Relaxed structures: amorphous SiO2/HfO2 with an oxide layer of 75% Be and 25% Tl

Each slab has the added oxide between SiO2 below and HfO2 above. Learned potentials melted, quenched and relaxed it. DFT then relaxed only its middle, for up to 12 steps.

A slab (Be6Hf24O103Si24Tl2), relaxed in r2SCAN:
159
Lattice="10.5 0 0 0 10.5 0 0 0 28" pbc="T T F"
O 0.076 7.246 5.137
O 2.615 6.814 5.313
O 3.907 4.44 5.718
O 7.717 6.801 5.667
O 5.443 2.107 5.804
O 1.752 9.341 5.779
O 6.523 4.466 5.855
Si 1.427 7.761 5.889
O 3.986 0.092 5.963
O 5.176 6.732 5.955
Si 3.738 6.014 6.146
Si 9.23 7.217 6.066
O 6.92 10.473 6.149
Si 5.208 3.607 6.281
O 9.103 8.836 6.252
Si 6.545 5.991 6.422
Si 5.449 0.635 6.483
Si 2.524 10.424 6.711
O 1.488 1.186 6.937
Si 8.323 10.082 6.92
O 9.348 0.839 7.122
O 9.539 5.99 7.111
O 10.342 3.313 7.151
O 1.266 7.563 7.506
Si 0.108 1.765 7.631
O 3.376 6.123 7.731
O 5.057 3.62 7.897
Si 10.142 4.735 7.931
O 5.37 0.556 8.103
O 6.45 5.825 8.073
O 2.964 9.984 8.23
O 7.96 9.428 8.346
O 1.083 5.178 8.542
Si 2.001 6.512 8.502
Si 5.653 4.68 8.96
Si 4.172 0.146 9.108
O 0.113 1.631 9.241
O 9.26 4.658 9.288
Si 8.736 9.224 9.722
O 3.933 1.588 9.805
O 4.687 5.503 9.891
O 2.078 7.146 9.938
O 6.607 3.832 9.956
O 10.079 8.453 9.967
O 4.08 9.645 10.424
O 2.849 3.841 10.603
Si 0.37 1.933 10.836
Si 9.747 4.814 10.841
Si 0.823 7.603 10.843
O 7.967 9.9 10.89
Si 3.195 2.369 11.028
Be 3.834 4.939 10.986
O 7.697 2.028 11.191
O 0.112 3.488 11.173
O 10.488 6.246 11.206
O 1.831 1.495 11.284
Si 7.212 3.57 11.406
O 9.901 0.912 11.667
O 8.393 4.654 11.708
O 1.651 8.678 11.718
Si 8.305 0.719 11.845
Si 3.339 9.108 11.814
O 4.254 7.822 12.162
O 4.039 2.342 12.415
O 4.138 5.204 12.448
O 6.349 3.543 12.758
O 3.331 10.11 13.063
Si 4.093 6.578 13.215
O 7.715 0.328 13.254
Si 5.09 2.846 13.513
O 7.61 7.823 13.93
O 2.719 6.822 13.98
Tl 0.133 9.683 14.041
O 5.557 1.446 14.242
O 5.304 6.743 14.342
O 10.487 6.944 14.282
Be 6.186 8.064 14.262
Si 6.698 0.329 14.54
Tl 10.277 3.146 14.472
O 5.69 9.52 14.679
O 4.755 3.791 14.791
Hf 3.587 10.362 15.053
O 8.053 4.981 15.222
Hf 8.767 6.977 15.209
O 3.012 1.678 15.427
O 1.743 4.566 15.513
Hf 1.525 6.504 15.46
O 2.001 9.297 15.506
Hf 6.092 5.219 15.688
O 7.586 0.644 15.815
O 9.244 8.754 16.058
Hf 3.143 3.444 16.356
O 9.888 2.998 16.779
O 7.033 6.722 16.772
O 4.303 5.164 16.933
O 10.135 6.108 16.877
O 2.695 7.326 16.939
Be 2.294 8.884 17.026
O 3.695 10.023 17.244
O 6.688 4.066 17.274
Hf 8.35 9.94 17.252
Hf 8.655 4.462 17.479
O 6.577 9.276 17.703
O 1.965 2.773 17.902
O 4.498 2.832 17.919
Be 5.33 4.184 18.08
O 0.992 8.751 18.091
Be 5.049 9.501 18.171
O 9.753 0.432 18.352
Hf 3.596 6.481 18.545
Hf 3.518 1.264 18.628
Hf 0.08 2.283 18.56
Hf 10.41 7.09 18.648
Hf 6.935 7.433 18.673
O 4.876 7.989 18.709
O 8.756 8.427 18.742
Be 0.537 10.06 18.681
O 8.63 5.915 19.018
O 1.642 0.52 19.146
O 9.075 3.388 19.079
O 5.296 5.415 19.139
O 1.666 5.931 19.092
O 5.091 0.239 19.189
O 3.476 1.661 20.773
O 6.982 1.656 20.771
O 10.485 1.661 20.774
O 3.472 6.909 20.756
O 6.982 6.902 20.753
O 10.489 6.908 20.755
O 6.984 9.629 20.95
O 3.484 4.38 20.967
O 6.983 4.374 20.957
O 10.484 4.379 20.966
O 3.482 9.633 20.956
O 10.487 9.633 20.956
Hf 5.234 0.246 21.249
Hf 8.735 0.246 21.249
Hf 1.733 5.496 21.245
Hf 5.234 5.49 21.24
Hf 8.734 5.49 21.24
Hf 1.734 0.252 21.254
Hf 3.482 8.158 22.342
Hf 6.984 8.155 22.336
Hf 10.486 8.156 22.341
Hf 3.483 2.91 22.36
Hf 6.984 2.907 22.357
Hf 10.483 2.909 22.361
O 1.733 1.614 22.736
O 5.234 1.611 22.726
O 8.733 1.609 22.729
O 1.732 6.863 22.72
O 5.232 6.862 22.707
O 8.735 6.859 22.708
O 1.734 4.058 22.779
O 5.237 4.056 22.779
O 8.73 4.054 22.778
O 1.734 9.306 22.773
O 5.236 9.302 22.768
O 8.732 9.299 22.766

A slab (Be6Hf24O103Si24Tl2), relaxed in r2SCAN:
159
Lattice="10.5 0 0 0 10.5 0 0 0 28" pbc="T T F"
O 3.533 9.895 5.203
O 1.272 0.677 5.292
O 3.287 2.171 5.259
O 9.991 2.781 5.646
O 3.229 7.18 5.552
Si 2.821 0.724 5.806
O 2.45 4.68 5.769
O 5.011 3.895 5.946
O 9.232 0.253 5.995
Si 0.002 1.269 6.053
O 7.404 2.807 6.102
Si 3.462 3.5 6.165
Si 3.416 8.642 6.233
Si 2.376 6.126 6.463
Si 8.826 3.444 6.573
O 0.836 6.633 6.625
O 8.62 5.064 6.672
Si 6.089 3.212 6.95
O 1.993 8.897 7.029
O 7.237 9.408 7.12
O 4.726 8.61 7.166
Si 8.752 9.887 7.294
O 3.221 0.674 7.412
O 6.768 6.92 7.366
O 9.786 8.64 7.467
O 0.48 1.343 7.612
Si 0.744 7.982 7.556
O 5.498 1.942 7.772
O 3.233 3.182 7.765
Si 7.53 5.58 7.788
Si 6.188 8.374 7.784
O 6.457 4.384 8.001
O 3.021 6.167 7.978
O 9.069 2.975 8.115
Si 3.953 1.817 8.314
O 8.807 0.345 8.614
Si 9.789 1.639 8.672
O 8.467 5.898 9.066
O 1.14 7.598 9.098
O 6.002 8.479 9.392
Si 2.413 6.602 9.459
O 3.902 1.791 9.895
O 10.397 1.728 10.129
O 3.64 7.347 10.219
O 1.738 5.517 10.466
Si 4.823 8.448 10.524
O 4.142 9.888 10.508
Si 8.275 5.689 10.65
Tl 9.601 8.765 10.82
O 7.856 4.111 10.926
O 7.036 6.616 11.132
Si 3.695 0.787 11.167
O 2.065 0.552 11.326
Si 0.954 1.718 11.343
O 1.813 3.077 11.26
O 9.59 6.103 11.489
Si 1.62 4.574 11.813
O 5.36 4.454 11.886
O 5.303 8.269 12.06
Si 6.919 4.061 12.24
O 4.41 1.266 12.498
O 0.025 1.515 12.62
O 2.886 5.125 12.676
O 8.541 7.891 12.926
O 6.789 2.614 12.954
O 0.477 4.365 12.956
Be 9.171 6.431 12.965
Hf 6.583 7.095 13.046
Si 4.389 4.807 13.137
O 7.515 5.22 13.249
Be 5.244 2.092 13.503
Tl 2.985 7.914 13.485
O 8.697 10.441 13.802
O 4.889 6.176 13.85
Be 8.278 9.005 13.928
Si 9.822 1.056 13.984
O 4.484 3.508 14.132
Be 7.426 2.101 14.268
O 8.982 2.415 14.476
O 9.561 6.089 14.463
Hf 10.294 4.123 14.814
O 6.129 1.51 14.942
O 7.183 8.372 14.862
O 0.465 0.698 15.045
O 0.365 8.408 15.262
O 1.109 5.699 15.405
Be 4.88 3.948 15.588
Si 10.427 6.907 15.659
O 6.23 4.546 15.871
Be 0.194 9.886 15.858
O 1.261 3.326 16.061
O 3.894 0.887 16.165
Si 5.502 1.018 16.391
O 3.753 3.836 16.705
O 9.046 4.092 16.659
O 8.987 6.937 16.712
Hf 7.532 8.777 16.798
O 9.294 9.921 16.771
Hf 2.186 1.662 16.9
O 6.181 10.145 16.9
O 3.365 6.845 16.961
O 1.446 10.217 17.033
Hf 2.097 5.077 17.125
Hf 7.373 5.344 17.145
O 0.841 6.927 17.289
O 5.823 2.138 17.53
O 6.392 7.22 17.473
Hf 2.119 8.466 17.642
O 0.501 1.769 18.159
Hf 4.647 3.349 18.522
Hf 9.746 3.359 18.465
O 0.695 4.744 18.502
O 5.906 4.984 18.549
Hf 4.684 6.728 18.514
Hf 10.007 0.029 18.556
O 3.106 1.996 18.688
Hf 9.85 7.006 18.66
O 3.349 5.148 18.947
O 8.517 8.566 18.896
O 8.676 1.586 19.006
O 8.591 5.23 18.972
O 3.519 8.456 18.978
O 0.623 8.694 18.972
O 4.495 3.376 20.632
O 9.747 3.37 20.648
O 4.496 6.877 20.628
O 9.747 6.872 20.649
O 4.494 10.378 20.631
O 9.745 10.369 20.646
O 1.969 3.376 20.83
O 7.221 3.378 20.837
O 1.966 6.875 20.825
O 7.223 6.88 20.837
O 1.967 10.373 20.827
O 7.219 10.382 20.838
Hf 3.086 1.625 21.113
Hf 8.337 1.628 21.132
Hf 3.085 5.127 21.112
Hf 8.338 5.128 21.133
Hf 3.085 8.625 21.11
Hf 8.337 8.631 21.131
Hf 0.506 3.372 22.227
Hf 5.747 3.379 22.22
Hf 0.505 6.873 22.227
Hf 5.747 6.88 22.217
Hf 0.505 10.371 22.225
Hf 5.746 10.38 22.22
O 1.656 1.622 22.644
O 4.456 1.632 22.588
O 9.714 1.622 22.601
O 1.653 5.126 22.645
O 4.454 5.133 22.587
O 6.894 5.13 22.649
O 9.71 5.121 22.605
O 1.654 8.62 22.645
O 4.455 8.63 22.584
O 9.71 8.629 22.604
O 6.897 1.632 22.655
O 6.894 8.631 22.65

A slab (Be6Hf24O103Si24Tl2), relaxed in r2SCAN:
159
Lattice="10.5 0 0 0 10.5 0 0 0 28" pbc="T T F"
O 6.418 1.572 5.374
O 6.151 4.342 5.4
O 4.098 6.416 5.375
O 1.29 6.825 5.419
O 8.534 3.008 5.547
O 9.166 7.465 5.519
O 7.341 9.453 5.681
O 0.769 2.7 5.946
Si 6.956 3.012 5.943
O 4.811 10.078 5.939
O 10.021 4.987 6.009
Si 5.498 5.743 6.007
O 6.619 6.899 5.951
Si 6.309 0.128 6.133
Si 10.364 6.546 6.149
Si 2.75 7.057 6.114
Si 7.791 7.989 6.234
O 2.774 8.665 6.345
O 2.642 0.963 6.404
Si 9.867 3.431 6.354
Si 3.431 10.082 6.768
Si 2.055 2.389 6.902
O 3.116 3.634 6.922
O 5.06 5.32 7.514
O 2.64 6.227 7.508
O 6.863 2.955 7.576
O 6.517 0.387 7.718
O 10.346 6.828 7.76
O 8.091 8.083 7.841
O 9.66 3.035 7.929
Si 3.524 4.917 7.867
O 3.594 10.123 8.374
O 1.585 2.335 8.46
Si 6.589 1.735 8.604
Si 9.029 7.041 8.681
O 8.13 5.674 8.854
O 5.011 1.848 9.061
Si 0.183 2.737 9.174
O 3.355 4.592 9.407
Si 4.327 0.448 9.572
O 7.454 1.448 9.943
O 0.143 4.107 10.087
O 9.576 7.597 10.085
O 10.4 1.532 10.243
Si 7.271 5.554 10.299
O 5.757 4.999 10.377
O 5.546 10.175 10.368
O 3.202 0.819 10.649
Si 4.188 4.691 10.779
Si 6.989 0.195 10.921
O 8.087 9.532 10.906
O 7.294 7.012 11.046
O 8.192 4.56 11.18
Si 8.545 8.045 11.263
Si 9.773 4.344 11.445
O 4.03 3.251 11.491
O 3.495 5.809 11.69
Si 3.209 1.908 11.838
Si 0.128 1.667 11.871
O 1.657 2.144 12.171
O 9.763 2.984 12.295
O 10.376 5.481 12.399
O 6.974 0.734 12.462
O 9.42 7.891 12.646
O 10.127 0.493 12.808
O 3.966 1.288 13.12
O 1.679 7.181 13.128
Be 7.321 2.054 13.215
Si 3.13 6.335 13.21
Si 0.099 6.842 13.252
O 6.65 8.633 13.376
O 6.127 2.932 13.609
Be 5.867 7.336 13.569
O 4.371 7.223 13.662
Be 6.825 10.11 13.762
Be 9.104 0.637 13.936
O 7.115 6.25 13.971
Si 4.984 1.877 14.226
O 2.898 5.087 14.207
O 8.398 2.045 14.287
O 8.296 9.976 14.538
O 5.698 0.466 14.802
O 10.052 6.835 14.779
Hf 8.098 7.965 14.842
Hf 7.139 4.494 14.943
Tl 0.878 3.303 15.064
O 4.143 2.856 15.213
Be 3.818 4.527 15.283
Tl 1.183 9.945 15.379
O 5.409 5.055 15.637
Be 8.111 1.939 15.837
O 6.369 8.022 16.001
O 6.848 2.737 16.272
O 8.303 5.14 16.401
O 9.319 1.438 16.577
Hf 5.287 9.801 16.631
O 8.966 8.133 16.721
O 3.477 4.626 16.89
O 0.733 4.855 16.903
O 1.343 8.111 16.864
O 4.068 8.228 16.944
O 4.346 1.116 17.114
Hf 10.498 6.678 17.105
Hf 5.01 3.141 17.156
Hf 5.272 6.489 17.264
O 1.246 0.284 17.756
O 6.612 9.899 17.977
O 6.042 4.542 18.134
Hf 10.071 1.374 18.316
Hf 2.117 4.595 18.418
Hf 7.981 4.851 18.443
O 6.77 6.869 18.428
Hf 2.629 8.1 18.428
Hf 7.97 8.54 18.419
Hf 2.815 1.201 18.506
O 1.288 2.716 18.506
O 1.356 6.475 18.733
O 3.932 6.54 18.845
O 9.226 6.493 18.819
O 3.853 3.025 18.889
O 9.059 3.155 18.893
O 3.639 9.896 18.961
O 9.293 10.052 18.96
O 2.651 1.284 20.574
O 7.901 1.284 20.577
O 2.651 4.786 20.574
O 7.901 4.784 20.576
O 2.652 8.284 20.574
O 7.901 8.282 20.576
O 5.18 1.283 20.772
O 10.429 1.281 20.776
O 5.18 4.782 20.771
O 10.429 4.78 20.774
O 5.179 8.283 20.77
O 10.43 8.281 20.773
Hf 4.068 3.033 21.057
Hf 9.317 3.03 21.062
Hf 4.067 6.533 21.056
Hf 9.317 6.53 21.061
Hf 4.069 10.034 21.058
Hf 9.318 10.029 21.061
Hf 1.404 1.28 22.161
Hf 6.654 1.281 22.162
Hf 1.405 4.78 22.161
Hf 6.654 4.782 22.161
Hf 1.406 8.279 22.16
Hf 6.653 8.282 22.16
O 2.7 3.032 22.529
O 7.95 3.033 22.535
O 2.701 6.533 22.532
O 7.95 6.533 22.536
O 2.702 10.032 22.53
O 7.95 10.031 22.534
O 0.259 3.031 22.589
O 5.509 3.034 22.585
O 0.261 6.53 22.586
O 5.509 6.533 22.583
O 0.26 10.029 22.587
O 5.509 10.033 22.583

A slab (Be6Hf24O103Si24Tl2), relaxed in r2SCAN:
159
Lattice="10.5 0 0 0 10.5 0 0 0 28" pbc="T T F"
O 2.559 4.74 5.235
O 4.433 6.752 5.248
O 5.259 4.156 5.304
O 10.474 4.151 5.572
Si 4.066 5.213 5.682
O 2.59 8.597 5.681
O 5.133 9.379 5.744
O 5.955 1.586 5.789
O 7.864 3.404 5.982
O 10.284 9.016 5.959
Si 4.122 8.143 6.087
Si 6.244 3.152 6.169
Si 1.242 4.993 6.186
O 0.971 6.608 6.218
O 7.634 10.082 6.245
Si 6.064 0.06 6.403
Si 1.165 8.214 6.389
Si 9.262 3.897 6.646
Si 8.955 9.348 6.885
O 3.843 5.244 7.281
O 9.126 5.378 7.288
O 8.441 7.936 7.459
O 5.896 3.523 7.715
O 1.379 4.453 7.738
O 4.256 7.725 7.686
O 5.434 0.229 7.902
O 9.848 2.943 7.861
O 1.408 8.662 7.922
O 6.817 6.023 8.062
Si 8.358 6.497 8.138
O 9.446 10.3 8.099
Si 3.867 6.323 8.475
Si 0.545 3.571 8.835
Si 6.134 4.733 8.776
O 7.219 1.17 9.25
O 1.658 2.442 9.288
O 2.56 6.762 9.318
Si 2.178 8.345 9.292
Si 8.582 0.258 9.385
Si 5.654 0.653 9.465
O 4.851 5.514 9.476
O 8.895 6.395 9.634
O 3.445 9.34 9.714
O 4.38 1.687 9.856
O 6.83 3.981 9.991
O 8.14 9.3 9.971
O 0.198 4.553 10.109
O 9.461 1.113 10.45
Si 2.845 2.102 10.382
O 1.429 8.749 10.712
O 5.837 10.077 10.725
Si 9.577 5.554 10.839
O 2.305 0.776 11.199
Si 2.726 9.726 11.153
Si 7.22 9.33 11.321
O 2.676 3.262 11.501
Si 7.24 3.791 11.533
O 8.72 4.407 11.578
O 7.471 2.253 11.948
Si 8.786 1.29 11.952
O 9.637 6.664 12.011
O 7.16 7.925 12.075
O 8.096 10.346 12.28
O 3.419 9.326 12.543
O 6.281 4.545 12.568
Be 8.164 6.899 12.637
O 10.005 1.8 12.864
Hf 1.116 3.018 12.895
Tl 0.092 8.894 13.005
Tl 3.851 4.971 13.191
O 0.373 4.654 13.633
Be 6.89 4.879 13.958
O 7.992 5.994 13.965
Si 3.879 9.704 14.081
O 5.348 10.463 14.053
O 2.279 2.717 14.305
O 2.865 0.223 14.794
O 7.984 0.38 14.783
Hf 9.75 5.627 14.921
O 3.897 8.312 14.912
O 6.493 4.006 15.133
O 0.184 10.391 15.102
O 0.095 7.344 15.18
Si 6.485 10.373 15.203
Be 2.875 1.806 15.436
O 6.569 8.844 15.634
Si 9.273 0.148 15.732
Be 1.623 10.484 15.825
O 4.134 2.361 16.238
O 6.198 0.816 16.547
O 1.671 1.415 16.549
O 9.894 4.301 16.48
Hf 6.027 2.962 16.633
O 1.907 9.147 16.746
Hf 3.574 7.878 16.807
O 8.983 9.342 16.752
O 9.257 1.345 16.879
O 8.812 6.68 16.907
O 1.938 6.602 16.993
O 5.463 6.782 16.989
Hf 0.3 7.995 17.127
Hf 7.213 7.9 17.213
Hf 0.427 2.692 17.403
Be 3.586 2.734 17.73
O 2.233 3.616 17.771
O 7.232 4.26 17.925
O 4.763 3.834 18.001
O 4.444 9.198 17.954
Hf 8.924 5.235 18.388
Hf 5.421 0.267 18.532
Hf 8.806 0.118 18.559
Hf 1.791 5.371 18.576
Hf 5.522 5.517 18.556
O 7.171 9.379 18.577
O 0.089 9.436 18.741
O 3.883 1.543 18.895
O 0.034 4.112 18.91
O 0.135 6.693 18.851
O 0.216 1.376 19.033
O 7.186 1.427 18.991
O 3.633 6.414 18.957
O 7.241 6.642 19.002
Be 1.061 0.025 19.204
O 1.895 0.26 20.631
O 5.393 0.261 20.631
O 8.896 0.26 20.632
O 1.893 5.511 20.63
O 5.394 5.511 20.63
O 8.896 5.511 20.629
O 1.894 2.786 20.824
O 5.394 2.786 20.826
O 8.892 2.786 20.823
O 1.893 8.038 20.822
O 5.394 8.037 20.825
O 8.894 8.037 20.823
Hf 0.142 1.671 21.113
Hf 3.643 1.671 21.114
Hf 7.143 1.672 21.115
Hf 0.143 6.921 21.112
Hf 3.643 6.922 21.112
Hf 7.143 6.922 21.113
Hf 1.894 4.257 22.213
Hf 5.394 4.258 22.213
Hf 8.894 4.258 22.213
Hf 1.894 9.507 22.214
Hf 5.395 9.508 22.215
Hf 8.895 9.507 22.215
O 0.145 0.302 22.589
O 3.644 0.301 22.59
O 7.144 0.3 22.589
O 0.143 3.11 22.636
O 3.644 3.11 22.639
O 7.143 3.109 22.642
O 0.143 5.552 22.586
O 3.643 5.551 22.586
O 7.146 5.551 22.586
O 0.144 8.359 22.638
O 3.643 8.36 22.638
O 7.144 8.359 22.64

A slab (Be6Hf24O103Si24Tl2), relaxed in r2SCAN:
159
Lattice="10.5 0 0 0 10.5 0 0 0 28" pbc="T T F"
O 8.712 0.802 5.31
O 0.924 1.578 5.424
O 3.571 0.845 5.477
O 3.072 6.178 5.465
O 9.361 3.34 5.552
O 2.744 3.464 5.565
O 6.132 10.405 5.708
O 8.337 8.736 5.751
Si 9.87 1.815 5.889
O 0.664 5.128 5.873
O 4.128 8.732 5.935
Si 2.43 1.911 5.994
O 8.807 6.131 5.961
Si 2.249 4.91 6.114
Si 7.721 10.218 6.053
Si 4.583 10.281 6.235
Si 9.651 4.77 6.295
Si 3.612 7.319 6.522
Si 8.448 7.494 6.791
O 4.711 6.505 7.4
O 9.931 1.533 7.493
O 7.008 7.413 7.485
O 2.352 7.602 7.531
O 2.51 1.845 7.621
O 2.392 4.998 7.739
O 7.852 10.403 7.666
O 4.439 0.126 7.838
O 9.295 4.494 7.868
O 9.434 7.773 8.069
O 7.606 2.42 8.162
O 6.715 4.896 8.25
Si 8.604 1.15 8.347
Si 6.062 6.389 8.26
Si 3.667 1.329 8.639
Si 7.96 3.932 8.62
Si 2.115 6.365 8.57
O 4.771 2.489 9.015
O 0.661 6.282 9.221
Si 10.037 7.403 9.471
O 5.707 6.949 9.753
O 8.835 0.797 9.893
O 3.12 6.501 9.87
O 2.979 0.732 10.003
O 8.136 3.87 10.211
O 0.252 8.665 10.222
O 8.78 6.816 10.283
O 4.969 4.652 10.415
Si 4.44 3.164 10.531
O 0.61 1.774 10.585
Si 4.541 6.178 10.579
O 2.784 3.207 10.655
Si 2.146 1.764 11
Si 9.737 1.172 11.168
Si 8.376 3.8 11.797
Si 0.242 8.877 11.843
O 4.87 2.492 11.929
Si 8.754 6.646 11.892
Tl 4.071 9.469 11.861
O 9.051 2.323 12.086
O 9.993 10.341 12.067
O 9.281 5.11 12.173
O 4.524 6.527 12.157
O 9.898 7.64 12.43
O 2.342 1.209 12.498
O 7.352 7.059 12.507
O 1.66 8.835 12.581
O 7.089 3.958 12.74
Be 4.493 2.996 13.336
Si 4.431 6.1 13.737
O 4.091 4.505 13.916
Be 7.184 6.833 13.977
Si 2.336 1.364 14.141
O 3.384 7.132 14.354
O 3.648 2.283 14.501
O 1.018 2.177 14.569
O 5.893 6.162 14.57
Tl 9.112 0.651 14.656
Hf 7.374 4.165 14.706
Hf 1.878 8.461 14.708
O 0.491 5.919 14.821
O 8.4 6.385 14.794
O 2.423 10.381 14.771
O 9.109 3.379 14.87
O 10.328 8.45 14.852
O 6.256 2.615 15.09
Si 9.836 6.976 15.302
Be 3.631 3.766 15.366
Hf 0.452 4.002 15.362
O 2.321 4.036 16.197
O 1.878 8.138 16.649
O 4.645 4.114 16.715
O 7.16 0.452 16.84
O 7.227 4.475 16.766
O 9.808 6.984 16.945
O 7.038 7.72 16.915
O 4.604 0.589 16.96
Hf 5.857 2.249 17.008
O 4.557 7.691 17.062
O 10.227 4.339 17.194
Hf 5.813 5.994 17.287
O 10.341 0.624 17.378
Hf 5.854 9.368 17.426
Be 0.249 5.813 17.817
Be 0.489 9.794 17.986
Be 0.426 1.905 18.078
O 1.908 2.268 18.24
Hf 3.056 4.165 18.169
O 1.821 5.886 18.235
Hf 2.919 7.714 18.261
Hf 8.467 0.613 18.415
O 7.328 2.425 18.402
Hf 8.497 4.195 18.404
Hf 8.435 7.596 18.435
Hf 3.244 0.704 18.488
O 1.919 9.698 18.554
O 7.186 5.921 18.748
O 4.454 2.467 18.796
O 4.387 5.766 18.773
O 9.775 9.253 18.829
O 7.259 9.399 18.831
O 9.745 2.416 18.945
O 4.455 9.433 18.928
O 9.708 5.899 19.015
O 3.27 4.14 20.549
O 8.524 4.158 20.548
O 8.527 7.657 20.547
O 8.521 0.646 20.556
O 3.269 0.652 20.558
O 3.275 7.629 20.555
O 5.799 4.149 20.736
O 5.8 7.645 20.738
O 0.554 7.652 20.747
O 0.548 0.648 20.763
O 5.794 0.65 20.752
O 0.547 4.151 20.75
Hf 4.678 2.4 21.038
Hf 9.935 2.401 21.041
Hf 4.679 5.895 21.032
Hf 9.934 5.903 21.034
Hf 4.686 9.394 21.036
Hf 9.934 9.398 21.046
Hf 2.019 0.647 22.146
Hf 7.266 0.65 22.137
Hf 2.018 4.147 22.137
Hf 7.263 4.153 22.129
Hf 2.018 7.643 22.139
Hf 7.268 7.648 22.129
O 3.309 2.4 22.515
O 8.554 2.407 22.503
O 3.308 5.886 22.509
O 8.555 5.907 22.499
O 3.31 9.39 22.503
O 8.558 9.399 22.512
O 0.868 2.401 22.571
O 6.116 2.406 22.562
O 0.865 5.901 22.567
O 6.113 5.899 22.558
O 0.87 9.393 22.576
O 6.119 9.396 22.56

A slab (Be6Hf24O103Si24Tl2), relaxed in r2SCAN:
159
Lattice="10.5 0 0 0 10.5 0 0 0 28" pbc="T T F"
O 4.519 5.859 5.306
O 6.736 7.377 5.445
O 4.384 8.617 5.408
O 4.951 3.143 5.641
O 5.227 0.574 5.843
O 8.844 5.83 5.783
Si 5.155 7.275 5.829
O 8.979 3.137 5.982
O 2.621 10.382 6.095
O 0.638 4.596 6.239
Si 4.517 4.554 6.297
Si 4.161 9.939 6.314
Si 8.043 7.101 6.38
O 9.036 8.365 6.442
O 8.569 0.456 6.488
O 1.422 2.11 6.55
Si 9.541 4.578 6.499
Si 5.426 1.963 6.657
Si 8.461 1.982 7.004
O 3.075 4.313 6.99
Si 1.598 0.597 7.13
Si 1.624 3.633 7.104
O 6.899 2.22 7.223
Si 9.264 9.726 7.278
O 0.322 10.137 7.323
O 5.689 4.797 7.404
O 5.017 7.252 7.455
O 7.51 6.721 7.877
O 4.508 1.939 8.011
O 4.37 9.854 7.954
O 9.303 4.631 8.132
Si 6.006 6.187 8.176
O 9.339 2.092 8.385
O 2.257 0.732 8.609
O 1.1 3.578 8.657
O 8.564 9.489 8.746
Si 3.866 0.668 8.795
Si 10.008 3.449 9.017
O 5.943 5.925 9.77
O 6.228 9.461 9.924
Si 7.809 9.195 10.154
O 4.304 0.581 10.348
O 3.728 8.525 10.459
O 9.81 3.719 10.573
O 7.866 7.586 10.563
Si 4.864 9.593 10.789
Be 3.916 7.114 10.924
Si 6.732 6.563 11.069
Tl 5.642 3.037 11.319
O 3.015 5.992 11.319
O 8.377 9.942 11.425
O 8.113 2.008 11.508
O 5.388 7.184 11.772
Si 9.414 2.848 11.892
Tl 10.472 7.974 11.938
O 7.426 5.491 12.044
O 0.215 1.907 12.239
Be 8.004 0.67 12.252
O 5.253 9.554 12.405
Si 2.985 5.661 12.882
O 9.046 3.838 13.146
O 3.958 4.383 13.228
Si 5.062 8.067 13.282
Si 8.279 5.241 13.442
O 1.58 5.475 13.607
O 3.748 7.021 13.583
O 7.472 0.826 13.707
Si 0.956 1.589 13.667
O 4.688 1.939 13.744
O 9.404 6.329 13.82
O 1.573 0.088 13.913
O 2.139 2.636 13.902
O 6.395 7.472 14.003
O 9.772 9.44 13.988
Si 3.663 3.101 14.213
Hf 5.639 0.345 14.509
O 4.477 9.074 14.565
O 10.218 1.754 14.697
O 7.257 5.189 14.723
O 1.435 7.986 14.661
Si 0.724 9.426 14.74
Hf 0.362 5.917 15.215
Hf 8.812 0.16 15.32
Si 6.554 6.547 15.347
O 7.061 9.653 15.373
Be 9.687 2.79 15.714
Hf 3.395 7.639 15.685
O 3.839 3.474 15.762
O 5.093 6.304 16.031
O 10.232 4.174 16.061
O 0.243 9.952 16.206
O 2.265 5.998 16.256
O 5.449 0.788 16.491
O 8.642 1.933 16.505
O 7.423 7.348 16.478
O 10.122 6.752 16.918
O 2.244 8.536 17.041
O 1.438 2.64 17.182
O 4.767 8.474 17.223
Hf 2.823 4.182 17.327
Hf 6.562 9.465 17.289
O 8.604 9.912 17.36
Be 0.252 3.757 17.699
Be 10.155 9.606 17.75
Be 3.42 9.11 17.986
Hf 8.47 6.889 18.236
O 3.398 0.155 18.35
O 1.11 4.992 18.252
Hf 1.465 7.002 18.299
Hf 5.23 1.651 18.419
O 7 5.63 18.442
Hf 5.284 6.664 18.427
Hf 1.75 1.258 18.548
Hf 8.584 1.436 18.486
O 3.844 5.406 18.455
O 10.479 0.365 18.64
O 6.681 0.296 18.77
O 3.446 2.769 18.825
O 6.828 2.767 18.832
O 10.011 2.952 18.846
O 10.351 8.222 18.833
O 6.931 8.155 18.871
O 3.297 7.943 19.04
O 1.603 6.942 20.53
O 5.096 6.938 20.534
O 8.595 6.939 20.53
O 1.607 1.686 20.554
O 5.099 1.684 20.556
O 8.594 1.684 20.556
O 1.603 4.213 20.739
O 5.099 4.211 20.75
O 8.599 4.21 20.745
O 1.605 9.47 20.728
O 5.108 9.467 20.731
O 8.603 9.468 20.729
Hf 3.35 3.095 21.042
Hf 6.848 3.097 21.043
Hf 10.352 3.098 21.037
Hf 6.854 8.349 21.012
Hf 3.355 8.35 21.009
Hf 10.354 8.353 21.008
Hf 1.606 0.429 22.132
Hf 5.106 0.429 22.135
Hf 8.604 0.428 22.134
Hf 1.602 5.691 22.119
Hf 5.099 5.691 22.126
Hf 8.601 5.691 22.121
O 3.353 1.723 22.516
O 6.848 1.725 22.517
O 10.353 1.724 22.507
O 3.348 6.982 22.487
O 6.848 6.983 22.488
O 10.35 6.983 22.48
O 3.357 9.779 22.546
O 10.355 9.78 22.546
O 3.347 4.54 22.562
O 6.851 4.543 22.56
O 10.353 4.543 22.555
O 6.857 9.78 22.551
